Relaxed point defects in NdPbTaMgO6 (R3)

Each is one defect in a periodic cell, named by the atoms that it adds and removes. Nearby atoms may have rearranged, and its site needn't be the most stable one. Unless it was free, the lattice is the bulk crystal's, which may come from another functional.

N in place of one O atom (Mg6NNd6O35Pb6Ta6, charge +1), loosely relaxed in r2SCAN:
60
Lattice="8.4849 1.6329 4.6215 5.6566 -6.5317 -4.6215 -2.8283 8.1646 -4.6215" pbc="T T T"
O 3.931 -0.467 -5.951
O 6.18 1.74 -5.95
O 1.106 4.479 -5.94
O 4.069 3.605 -5.819
Nd 2.828 1.6 -5.672
Nd 5.655 -3.291 -5.637
Nd 8.489 1.627 -5.546
Ta 2.829 -1.576 -4.666
Ta 5.7 3.246 -4.659
Ta 0.037 3.292 -4.661
Ta 8.424 -1.668 -4.644
O 7.179 -2.839 -3.718
O 2.479 0.059 -3.678
O 4.553 1.892 -3.682
O 1.645 2.743 -3.667
O 7.277 2.732 -3.651
O -0.26 4.956 -3.674
O 1.525 7.146 -3.698
O 5.334 -4.876 -3.626
O 4.54 -1.892 -3.611
N 7.875 -0.04 -3.566
O 10.055 2.175 -3.588
O -1.281 7.624 -3.602
O 5.376 4.807 -3.538
Pb 11.367 0.044 -3.37
Pb 8.511 -4.938 -3.327
Pb 2.833 4.895 -3.305
Pb 8.475 4.915 -3.342
Pb 5.75 0.011 -3.108
Mg 2.861 1.62 -2.357
Mg 5.686 -3.267 -2.32
Mg 11.32 -3.248 -2.279
Mg 8.464 1.662 -2.294
Mg 0.018 6.537 -2.334
Mg 5.659 6.528 -2.293
O 4.18 0.286 -1.421
O 1.277 5.192 -1.368
O 9.577 -3.719 -1.258
O 6.204 -1.496 -1.335
O 9.751 0.377 -1.271
O 1.117 1.156 -1.294
O 6.702 1.245 -1.279
O 3.357 3.341 -1.342
O 8.938 3.365 -1.251
O 6.929 5.3 -1.237
O 3.944 6.088 -1.166
O 6.095 8.253 -1.247
O 11.778 -1.573 -1.137
Nd 2.801 -1.642 -1.006
Nd 8.531 -1.615 -1.004
Nd 5.659 3.341 -0.928
Ta 5.698 0.012 0.024
O 7.242 -0.613 0.978
O 5.402 1.653 1.004
O 4.332 4.349 1.05
O 10.103 -1.017 1.062
O 7.26 3.915 1.083
Pb 8.505 1.677 1.327
O 6.905 2.011 3.38
Ta 8.472 1.645 4.603

N in place of one O atom (Mg6NNd6O35Pb6Ta6, charge +3), loosely relaxed in r2SCAN:
60
Lattice="8.4849 1.6329 4.6215 5.6566 -6.5317 -4.6215 -2.8283 8.1646 -4.6215" pbc="T T T"
O 2.601 2.991 -7.85
N 4.913 2.73 -6.37
Nd 5.597 -3.228 -5.78
O 4.015 -0.342 -5.767
Nd 2.717 1.632 -5.784
O 4.188 3.83 -5.846
O 1.1 4.495 -5.849
O 6.861 -1.08 -5.594
Ta 2.879 -1.595 -4.692
Ta 0.046 3.268 -4.66
Ta 8.482 -1.658 -4.582
Ta 11.284 3.242 -4.603
Ta 5.814 3.322 -4.523
O 7.268 2.161 -4.148
O -1.125 7.388 -3.885
O 4.48 -2.356 -3.767
O 4.439 2.11 -3.804
O 1.641 2.48 -3.795
O 7.281 -2.989 -3.682
O 10.065 2.112 -3.613
Pb 5.7 -0.042 -3.503
Pb 8.605 4.974 -3.432
O 2.666 -0.208 -3.285
Pb 2.803 4.95 -3.257
O 8.239 -0.367 -3.151
O -0.052 4.617 -3.224
O 1.739 7.202 -3.203
O 5.54 4.607 -3.137
Mg 5.64 -3.252 -2.376
Mg 2.903 1.635 -2.412
Mg 8.459 1.584 -2.412
Mg -0.008 6.42 -2.427
Mg 11.284 -3.233 -2.29
Mg 5.672 6.5 -2.325
Nd 2.615 -1.668 -1.357
O 8.644 3.411 -1.396
Nd 3.112 8.272 -1.381
O 5.827 8.327 -1.383
O 11.643 -1.447 -1.34
O 3.273 3.33 -1.254
O 6.001 -1.545 -1.243
O 6.684 1.214 -1.193
O 3.918 6.061 -1.172
O 12.647 -4.22 -1.105
Nd 8.525 -1.49 -1.059
O 9.65 -3.561 -0.998
O 9.728 0.663 -1.027
O 1.237 1.294 -1.012
O 6.901 5.648 -0.955
O 3.9 0.443 -0.936
Nd 5.719 3.391 -0.894
Ta 5.648 -0.032 -0.045
Pb 2.768 1.523 0.738
O 7.275 -0.64 0.943
O 7.239 3.817 1.021
O 4.472 4.283 0.964
O 10.114 -1.078 1.068
Pb 8.544 1.648 1.092
Pb 5.729 6.447 1.135
O 5.373 1.562 1.209

N in place of one O atom (Mg6NNd6O35Pb6Ta6, atomic moments summing to 0.8 μB), loosely relaxed in r2SCAN:
60
Lattice="8.4849 1.6329 4.6215 5.6566 -6.5317 -4.6215 -2.8283 8.1646 -4.6215" pbc="T T T"
O 3.934 -0.457 -5.918
O 6.153 1.728 -5.918
O 4.076 3.609 -5.901
O 1.092 4.463 -5.919
Nd 5.643 -3.291 -5.618
Nd 2.832 1.616 -5.609
Nd 8.479 1.619 -5.57
Ta 5.66 3.269 -4.663
Ta 2.843 -1.618 -4.647
O 7.182 -2.802 -3.702
O 4.416 2.115 -3.668
O 1.544 7.105 -3.655
O 5.344 -4.904 -3.631
O 4.444 -2.137 -3.639
O 2.522 0.01 -3.637
O 10.036 2.182 -3.623
O 1.578 2.702 -3.644
O 7.233 2.726 -3.64
O -0.285 4.918 -3.644
O 5.365 4.875 -3.606
O -1.273 7.59 -3.63
N 8.098 -0.044 -3.545
Pb 8.49 -4.922 -3.333
Pb 11.337 0.012 -3.323
Pb 2.836 4.88 -3.303
Pb 8.469 4.907 -3.328
Pb 5.726 0.012 -3.241
Mg 5.661 -3.27 -2.33
Mg 2.843 1.616 -2.34
Mg 8.474 1.665 -2.293
Mg 0.008 6.531 -2.324
Mg 5.652 6.527 -2.327
O 9.561 -3.706 -1.292
O 6.162 -1.519 -1.321
O 11.763 -1.549 -1.259
O 4.111 0.324 -1.325
O 9.759 0.394 -1.269
O 1.099 1.163 -1.29
O 6.725 1.221 -1.27
O 3.333 3.325 -1.34
O 8.958 3.376 -1.283
O 1.259 5.214 -1.325
O 6.914 5.267 -1.277
O 3.92 6.069 -1.257
O 6.109 8.25 -1.282
Nd 2.813 -1.637 -0.982
Nd 8.5 -1.597 -1.013
Nd 5.642 3.288 -0.968
Ta 5.667 0 -0.018
Ta 2.79 4.862 -0.033
Ta 8.492 4.908 -0.037
O 10.056 -1.052 1.004
O 7.236 -0.585 0.966
O 5.374 1.631 0.998
O 7.216 3.861 1.012
O 4.37 4.319 0.99
Pb 8.493 1.644 1.308
Mg 5.649 3.26 2.304
O 6.905 1.993 3.349
Ta 8.474 1.63 4.591

N in place of one O atom (Mg6NNd6O35Pb6Ta6, charge +2, atomic moments summing to 0.7 μB), loosely relaxed in r2SCAN:
60
Lattice="8.4849 1.6329 4.6215 5.6566 -6.5317 -4.6215 -2.8283 8.1646 -4.6215" pbc="T T T"
Ta 2.824 1.634 -9.204
O 1.021 4.442 -5.99
O 3.939 3.553 -5.89
O 4.018 -0.422 -5.83
Nd 5.63 -3.33 -5.589
Nd 2.685 1.526 -5.596
N 6.488 1.735 -5.364
Ta 5.405 3.451 -4.705
Ta 2.883 -1.617 -4.619
Ta 8.444 -1.635 -4.589
O 7.161 2.296 -4.258
O 1.558 2.654 -3.676
O -0.208 4.953 -3.666
O 5.281 -4.895 -3.601
O 7.188 -2.822 -3.647
O 4.446 -2.207 -3.626
O 2.602 0.008 -3.556
O 4.425 2.237 -3.556
O 10.01 2.197 -3.61
O -1.253 7.594 -3.581
O 5.367 4.939 -3.547
Pb 5.612 -0.011 -3.352
O 1.659 7.206 -3.421
O 8.185 -0.24 -3.287
Pb 11.324 -0.012 -3.338
Pb 8.514 4.955 -3.31
Pb 2.719 4.938 -3.245
Mg 5.635 -3.263 -2.32
Mg 11.286 -3.241 -2.282
Mg 2.85 1.64 -2.31
Mg 8.507 1.567 -2.341
Mg 0.021 6.469 -2.336
Mg 5.692 6.525 -2.322
Nd 3.14 8.194 -1.45
O 9.455 -3.687 -1.288
O 6.709 1.226 -1.326
O 8.817 3.355 -1.323
O 6.148 -1.562 -1.214
O 11.715 -1.532 -1.229
O 4.043 0.33 -1.176
O 9.816 0.522 -1.2
O 1.168 1.161 -1.192
O 3.273 3.289 -1.174
O 1.253 5.233 -1.234
O 6.869 5.32 -1.205
O 3.939 6.028 -1.198
O 6.017 8.253 -1.246
Nd 2.721 -1.644 -1.027
Nd 8.55 -1.488 -1.029
Nd 5.621 3.33 -0.884
Ta 5.673 0.011 -0.09
Ta 8.461 4.915 -0.039
O 7.251 -0.514 1.028
O 5.441 1.637 1.044
O 4.401 4.301 1.014
O 10.099 -1.03 1.071
Pb 2.868 1.696 1.058
O 7.211 3.916 1.057
Pb 8.518 1.725 1.31
O 6.992 2.121 3.344

N in place of one O atom (Mg13NNd13O77Pb13Ta13, charge -1), relaxed in r2SCAN:
130
Lattice="-11.3132 3.2658 -4.6215 -8.4849 -8.1646 4.6215 -2.8283 11.4304 4.6215" pbc="T T T"
O -12.58 2.197 -3.627
O -9.742 2.711 -3.628
O -11.606 4.905 -3.617
Mg -14.144 1.634 -2.317
Mg -8.479 1.632 -2.311
Mg -11.313 6.538 -2.322
O -16.5 -1.531 -1.266
O -12.88 0.354 -1.291
O -7.227 0.353 -1.262
O -10.222 1.198 -1.281
O -4.556 1.191 -1.279
O -13.665 3.365 -1.284
O -7.99 3.364 -1.288
O -10.048 5.258 -1.291
O -13.059 6.089 -1.29
O -10.836 8.272 -1.284
O -12.879 10.164 -1.272
O -15.855 1.192 -1.25
Nd -14.14 -1.627 -0.957
Nd -11.316 3.276 -0.981
Nd -5.647 3.278 -0.962
Nd -14.139 8.18 -0.962
Ta -16.952 0.009 -0.002
Ta -11.315 0.011 -0.019
Ta -5.651 0.015 -0.021
Ta -14.145 4.906 -0.029
Ta -8.48 4.901 -0.035
Ta -11.312 9.799 -0.011
O -14.425 -3.26 1.005
O -18.234 -1.064 1.005
O -12.598 -1.032 0.999
O -6.909 -1.026 1.042
O -15.39 -0.576 1.007
O -4.081 -0.56 0.992
O -9.761 -0.519 1.033
O -17.241 1.638 1.03
O -11.614 1.661 0.98
O -5.931 1.662 0.987
O -15.415 3.829 0.992
O -9.761 3.814 0.956
O -4.088 3.828 1.021
O -18.23 4.325 0.999
O -12.591 4.321 0.991
O -6.913 4.331 0.985
O -14.434 6.549 0.984
O -8.762 6.532 0.995
O -12.594 8.744 0.999
O -6.936 8.718 1.003
O -15.4 9.243 1.003
O -9.738 9.225 0.986
O -11.592 11.453 0.985
N -8.776 -3.282 1.075
Pb -16.967 -3.261 1.302
Pb -11.198 -3.261 1.296
Pb -14.136 1.638 1.32
Pb -8.474 1.646 1.313
Pb -2.821 1.644 1.311
Pb -16.972 6.537 1.322
Pb -5.651 6.526 1.321
Pb -14.135 11.444 1.315
Pb -11.299 6.499 1.379
Mg -14.126 -1.637 2.313
Mg -8.488 -1.603 2.342
Mg -16.962 3.273 2.315
Mg -11.308 3.263 2.296
Mg -5.658 3.274 2.315
Mg -14.137 8.169 2.311
Mg -8.485 8.162 2.308
O -10.841 -4.785 3.338
O -15.878 -2.077 3.337
O -10.051 1.985 3.341
O -4.412 1.981 3.346
O -7.397 2.826 3.349
O -16.484 5 3.342
O -10.818 4.963 3.291
O -12.895 6.874 3.338
O -15.885 7.726 3.336
O -10.22 7.695 3.321
O -12.915 -2.881 3.417
O -7.205 -2.855 3.393
O -10.233 -2.044 3.381
O -13.668 0.091 3.355
O -7.997 0.105 3.358
O -15.716 1.99 3.359
O -18.696 2.824 3.351
O -13.041 2.801 3.353
O -5.172 5.001 3.355
O -18.539 6.894 3.36
O -7.231 6.89 3.356
O -4.559 7.727 3.358
O -13.648 9.888 3.375
O -8.014 9.89 3.358
Nd -8.483 -4.844 3.623
Nd -16.973 0.001 3.656
Nd -11.322 0.019 3.673
Nd -5.655 -0.009 3.663
Nd -19.788 4.904 3.661
Nd -14.12 4.889 3.657
Nd -8.517 4.911 3.666
Nd -11.302 9.771 3.727
Nd -5.657 9.8 3.665
Ta -11.323 -3.247 4.606
Ta -14.148 1.627 4.608
Ta -8.48 1.639 4.602
Ta -16.947 6.536 4.605
Ta -5.662 6.542 4.61
Ta -11.329 6.583 4.659
O -9.737 -3.827 5.604
O -9.761 0.566 5.615
O -12.581 1.061 5.627
O -14.443 3.254 5.636
O -8.758 3.262 5.641
O -12.602 5.388 5.59
O -18.231 5.464 5.621
O -6.914 5.469 5.645
O -15.393 5.947 5.608
O -9.718 5.916 5.593
O -5.954 8.182 5.616
O -11.603 -1.626 5.656
Pb -16.977 3.268 5.939
Pb -11.306 3.287 5.91
Pb -8.545 8.157 5.947
Pb -8.479 -1.629 5.95
Mg -11.309 0.014 6.939
Mg -14.137 4.899 6.925
Mg -8.48 4.9 6.934
O -10.82 1.734 7.978
O -12.888 3.621 7.97
O -10.231 4.477 7.964
Ta -11.311 3.281 9.212
